Relaxed structures: Fm-3m PbSe(100) on C2/c Li3TaO4(001)

2 cells of PbSe(100) on 1 of Li3TaO4(001), with [010] along [1-10]; the film is strained by −2.7% and −3.0% in the plane and +0.9% along its normal. The learned potential PET-MAD placed the film on the substrate, for up to three pairs of terminations. DFT then relaxed up to 6 Å on each side of the interface, with the rest of the substrate held and the rest of the film rigid, and the same atoms of each slab alone.

The interface (30 Li, 40 O, 16 Pb, 16 Se and 10 Ta atoms), relaxed in r2SCAN+rVV10:
112
Lattice="5.9714 0 0 -0.0198 5.9714 0 0 0 57.6" pbc="T T F"
O 0.967 1.978 7.233
O 3.631 5.465 7.158
Li 5.227 0.831 7.364
Li 2.076 3.593 7.453
Li 5.08 4.143 7.463
O 0.797 5.197 7.596
Ta 2.146 0.547 7.653
O 3.642 2.212 7.673
O 2.333 0.769 9.537
Li 0.748 2.277 9.485
O 5.16 3.726 9.532
Ta 3.948 2.307 9.569
Li 0.451 5.229 9.607
O 5.179 0.869 9.654
O 2.318 3.642 9.701
Li 3.829 5.284 9.78
Li 2.15 0.758 11.606
O 3.622 2.334 11.565
O 0.794 5.15 11.61
Li 5.468 0.767 11.657
O 0.797 2.309 11.727
Ta 2.029 3.725 11.662
Li 5.204 3.742 11.776
O 3.643 5.137 11.766
Li 3.721 2.259 13.623
O 2.324 3.819 13.627
O 5.162 0.693 13.67
Li 0.752 1.988 13.719
Ta 3.718 5.433 13.726
O 2.313 0.696 13.773
O 5.136 3.837 13.816
Li 0.727 5.316 13.806
O 0.669 2.297 15.73
Li 2.236 3.648 15.697
O 3.798 5.127 15.687
Li 2.231 1.005 15.785
O 3.792 2.3 15.833
Ta 5.217 3.532 15.777
Li 5.233 0.734 15.88
O 0.639 5.145 15.876
O 5.298 3.829 17.743
Li 3.733 5.22 17.738
O 2.183 0.684 17.785
Li 3.472 2.25 17.834
Ta 0.935 5.227 17.842
O 5.327 0.669 17.932
Li 0.829 2.236 17.922
O 2.175 3.807 17.889
O 3.781 2.169 19.845
Li 5.127 3.74 19.812
O 0.63 5.307 19.802
Ta 5.021 0.749 19.892
Li 2.484 3.726 19.9
O 3.774 5.292 19.948
Li 2.223 0.756 19.996
O 0.658 2.147 19.991
O 5.312 0.83 21.856
O 2.163 3.674 21.907
Li 0.708 5.241 21.87
Li 3.722 2.318 22.032
Ta 0.744 2.441 21.951
O 5.287 3.671 22.01
Li 3.727 4.988 21.963
O 2.151 0.855 22.058
O 0.807 2.137 23.916
Ta 2.197 0.527 24.034
Li 5.207 0.698 23.992
Li 5.201 3.983 24.012
O 3.636 5.293 23.964
O 3.638 2.159 24.142
Li 2.243 3.717 24.099
O 0.779 5.258 24.073
Li 0.717 2.339 25.87
O 2.268 0.82 25.957
O 5.123 3.666 26.036
Li 3.892 5.249 25.964
Ta 3.788 2.333 26.077
O 2.335 3.623 26.214
Li 0.679 5.032 26.19
O 5.091 0.901 26.266
Pb 0.284 1.689 28.791
Se 3.387 1.945 28.903
Pb 3.181 4.82 28.895
Se 0.326 4.828 29.013
Se 0.365 1.867 31.862
Pb 0.33 4.848 31.915
Se 3.321 4.883 31.875
Pb 3.349 1.895 31.969
Pb 0.346 1.875 35.04
Se 3.331 1.875 35.04
Se 0.336 4.861 35.04
Pb 3.322 4.861 35.04
Se 0.346 1.875 38.139
Pb 3.331 1.875 38.139
Pb 0.336 4.861 38.139
Se 3.322 4.861 38.139
Pb 0.346 1.875 41.238
Se 3.331 1.875 41.238
Se 0.336 4.861 41.238
Pb 3.322 4.861 41.238
Se 0.346 1.875 44.337
Pb 3.331 1.875 44.337
Pb 0.336 4.861 44.337
Se 3.322 4.861 44.337
Pb 0.348 1.872 47.541
Se 3.334 1.869 47.538
Se 0.339 4.854 47.538
Pb 3.324 4.857 47.541
Se 0.349 1.865 50.457
Pb 3.33 1.868 50.457
Pb 0.335 4.854 50.457
Se 3.325 4.851 50.457

The strained slab of Fm-3m PbSe(100) alone (16 Pb and 16 Se atoms), relaxed in r2SCAN+rVV10:
32
Lattice="5.9714 0 0 -0.0198 5.9714 0 0 0 34.56" pbc="T T F"
Se 3.304 1.85 6.5
Pb 0.319 1.85 6.546
Se 0.309 4.836 6.5
Pb 3.295 4.836 6.546
Se 0.319 1.849 9.478
Pb 3.304 1.849 9.456
Pb 0.308 4.835 9.456
Se 3.294 4.835 9.478
Pb 0.315 1.853 12.637
Se 3.301 1.853 12.637
Se 0.306 4.839 12.637
Pb 3.291 4.839 12.637
Se 0.315 1.853 15.736
Pb 3.301 1.853 15.736
Pb 0.306 4.839 15.736
Se 3.291 4.839 15.736
Pb 0.315 1.853 18.835
Se 3.301 1.853 18.835
Se 0.306 4.839 18.835
Pb 3.291 4.839 18.835
Se 0.315 1.853 21.934
Pb 3.301 1.853 21.934
Pb 0.306 4.839 21.934
Se 3.291 4.839 21.934
Pb 0.318 1.85 25.138
Se 3.304 1.847 25.135
Se 0.308 4.832 25.135
Pb 3.294 4.835 25.138
Se 0.319 1.843 28.054
Pb 3.3 1.846 28.055
Pb 0.305 4.832 28.055
Se 3.294 4.829 28.054

The interface (30 Li, 40 O, 16 Pb, 16 Se and 10 Ta atoms), relaxed in r2SCAN+rVV10:
112
Lattice="5.9714 0 0 -0.0198 5.9714 0 0 0 57.6" pbc="T T F"
O 2.512 0.967 7.219
O 5.022 3.635 7.175
Li 0.892 2.075 7.38
Li 3.65 5.215 7.427
Li 0.328 5.115 7.456
O 5.27 0.812 7.584
Ta 3.943 2.138 7.649
O 2.321 3.66 7.662
Li 2.145 0.743 9.501
O 3.717 2.321 9.531
O 0.756 5.145 9.518
Li 5.519 0.715 9.6
Ta 2.016 3.764 9.559
O 0.841 2.291 9.654
Li 5.196 3.753 9.745
O 3.627 5.139 9.691
O 5.167 0.674 11.597
Li 0.757 1.998 11.643
Li 3.7 2.259 11.597
O 2.339 3.819 11.557
O 2.316 0.697 11.713
Ta 3.711 5.429 11.653
O 5.144 3.833 11.752
Li 0.726 5.319 11.762
Li 2.236 3.648 13.626
O 3.798 5.127 13.617
Li 2.231 1.005 13.714
O 0.669 2.297 13.659
Ta 5.217 3.532 13.707
Li 5.233 0.734 13.81
O 3.792 2.3 13.763
O 0.639 5.145 13.805
O 2.183 0.684 15.715
O 5.298 3.829 15.672
Li 3.733 5.22 15.668
Li 3.472 2.25 15.764
O 2.175 3.807 15.818
Ta 0.935 5.227 15.771
O 5.327 0.669 15.861
Li 0.829 2.236 15.852
Li 5.127 3.74 17.742
O 0.63 5.307 17.732
Ta 5.021 0.749 17.822
O 3.781 2.169 17.775
Li 2.484 3.726 17.83
Li 2.223 0.756 17.925
O 0.658 2.147 17.921
O 3.774 5.292 17.878
O 5.318 0.831 19.788
O 2.164 3.676 19.831
Li 0.723 5.242 19.784
Ta 0.74 2.444 19.887
O 5.287 3.679 19.934
Li 3.725 4.971 19.879
O 2.158 0.849 19.977
Li 3.72 2.328 19.967
O 0.819 2.141 21.845
Ta 2.241 0.546 21.933
Li 5.235 0.655 21.854
Li 5.199 3.979 21.95
O 3.639 5.28 21.889
O 3.628 2.156 22.045
Li 2.239 3.713 22.025
O 0.801 5.286 21.997
O 2.326 0.833 23.901
Li 0.776 2.248 23.968
Ta 3.954 2.206 24.021
O 5.144 3.673 23.952
Li 0.493 5.23 23.997
O 5.194 0.806 24.059
O 2.308 3.641 24.125
Li 3.785 5.222 24.098
Li 2.142 0.731 25.852
O 3.649 2.276 25.942
Li 5.184 3.92 25.958
O 0.799 5.133 26.021
Ta 2.124 3.787 26.054
Li 5.47 0.736 26.175
O 0.843 2.339 26.215
O 3.561 5.095 26.227
Pb 2.802 0.298 28.768
Pb 5.639 3.202 28.884
Se 2.538 3.403 28.887
Se 5.633 0.346 28.998
Se 2.624 0.383 31.842
Pb 5.614 0.355 31.9
Se 5.571 3.346 31.863
Pb 2.588 3.367 31.951
Pb 2.618 0.366 35.026
Se 5.603 0.366 35.026
Se 2.608 3.351 35.026
Pb 5.593 3.351 35.026
Se 2.618 0.366 38.125
Pb 5.603 0.366 38.125
Pb 2.608 3.351 38.125
Se 5.593 3.351 38.125
Pb 2.618 0.366 41.224
Se 5.603 0.366 41.224
Se 2.608 3.351 41.224
Pb 5.593 3.351 41.224
Se 2.618 0.366 44.323
Pb 5.603 0.366 44.323
Pb 2.608 3.351 44.323
Se 5.593 3.351 44.323
Pb 2.62 0.362 47.526
Se 5.606 0.359 47.524
Se 2.611 3.345 47.524
Pb 5.596 3.348 47.526
Se 2.621 0.356 50.443
Pb 5.602 0.359 50.443
Pb 2.607 3.345 50.443
Se 5.597 3.342 50.443
